Relaxed structures: In0.5625Al0.25Ga0.1875As/Al0.0625Ga0.9375Sb on In0.6Ga0.4As(001)

Each layer is strained to the substrate's lattice, and an alloy is one quasirandom cell.

Bulk Al0.0625Ga0.9375Sb, strained in its (001) plane (Al0.0625Ga0.9375Sb), relaxed in r2SCAN+rVV10:
{"group": "P-4m2", "cell": {"a": 8.361, "c": 12.586}, "sites": [["Al", "1a", 0, 0, 0], ["Ga", "1b", 0.5, 0.5, 0], ["Ga", "1c", 0.5, 0.5, 0.5], ["Ga", "1d", 0, 0, 0.5], ["Ga", "2g", 0, 0.5, 0.4999], ["Ga", "2g", 0, 0.5, 0.9998], ["Ga", "8l", 0.2504, 0.2504, 0.7496], ["Sb", "4j", 0, 0.25, 0.375], ["Sb", "4j", 0, 0.251, 0.874], ["Sb", "4k", 0.25, 0.5, 0.125], ["Sb", "4k", 0.2502, 0.5, 0.6246]]}

A superlattice of the two layers (8 Al, 24 As, 26 Ga, 14 In and 24 Sb atoms), relaxed in r2SCAN:
96
Lattice="8.3608 0 0 0 8.3608 0 0 0 36.5253" pbc="T T T"
Al 4.198 4.202 0.715
In 8.334 4.202 0.724
Al 4.199 8.34 0.69
In 8.335 8.341 0.668
As 2.182 0 2.076
As 2.197 4.179 2.129
As 6.155 4.272 2.213
As 6.174 8.27 2.162
Ga 6.215 6.294 3.64
In 2.146 2.067 3.675
In 6.219 2.07 3.674
In 2.136 6.292 3.669
As 8.244 6.276 5.036
As 0.001 2.092 5.163
As 4.293 6.374 5.176
As 4.183 1.984 5.308
In 4.216 4.22 6.671
In 8.312 4.225 6.673
Al 4.218 8.319 6.686
In 8.317 8.323 6.677
As 2.195 8.248 8.084
As 6.158 0 8.204
As 2.097 4.283 8.175
As 6.252 4.175 8.294
In 2.151 2.063 9.588
Al 6.221 2.068 9.599
Ga 2.144 6.289 9.57
Ga 6.222 6.287 9.583
As 0.003 6.297 10.826
As 8.257 2.066 10.936
As 4.183 6.275 11.031
As 4.3 2.085 11.145
Al 4.211 4.215 12.444
In 8.319 4.221 12.41
Al 4.212 8.326 12.457
In 8.319 8.321 12.462
As 2.179 4.184 13.81
As 2.188 8.359 13.835
As 6.17 4.298 13.936
As 6.162 8.246 13.962
In 2.132 2.1 15.386
In 6.23 2.1 15.388
In 2.123 6.264 15.392
Ga 6.222 6.264 15.426
As 8.265 6.266 16.838
As -0.001 2.102 16.914
As 4.263 6.266 16.926
As 4.182 2.095 17.005
Ga 8.338 4.202 18.248
Al 8.341 8.348 18.208
Ga 4.2 4.2 18.308
Ga 4.203 8.342 18.309
Sb 2.075 4.204 19.824
Sb 2.071 8.339 19.818
Sb 6.294 0 19.862
Sb 6.284 4.183 19.868
Ga 2.086 2.089 21.37
Ga 6.277 2.088 21.421
Ga 2.084 6.274 21.413
Ga 6.277 6.274 21.425
Sb 0.014 2.09 22.971
Sb 4.169 2.091 22.961
Sb 0.004 6.272 22.988
Sb 4.177 6.272 22.976
Ga 0.006 0.005 24.544
Ga 4.177 0.005 24.541
Ga 0.006 4.176 24.543
Ga 4.177 4.177 24.537
Sb 2.089 0 26.114
Sb 6.275 0.002 26.107
Sb 2.092 4.18 26.111
Sb 6.271 4.178 26.103
Ga 2.087 2.092 27.677
Ga 6.276 2.092 27.675
Ga 2.088 6.269 27.679
Ga 6.276 6.268 27.676
Sb 4.182 2.086 29.231
Sb 4.181 6.274 29.239
Sb 0.002 2.093 29.254
Sb 0.003 6.265 29.26
Ga 4.178 0.005 30.806
Ga 0.008 4.175 30.841
Ga 4.179 4.175 30.79
Al 0.006 0.003 30.85
Sb 2.123 0.012 32.416
Sb 6.242 0.004 32.4
Sb 2.122 4.168 32.393
Sb 6.246 4.177 32.376
Ga 6.221 6.262 33.949
Ga 2.148 2.098 34.003
Ga 6.221 2.099 33.961
Ga 2.146 6.261 33.955
Sb 0.001 6.254 35.414
Sb 8.345 2.107 35.455
Sb 4.209 2.099 35.637
Sb 4.185 6.262 35.594
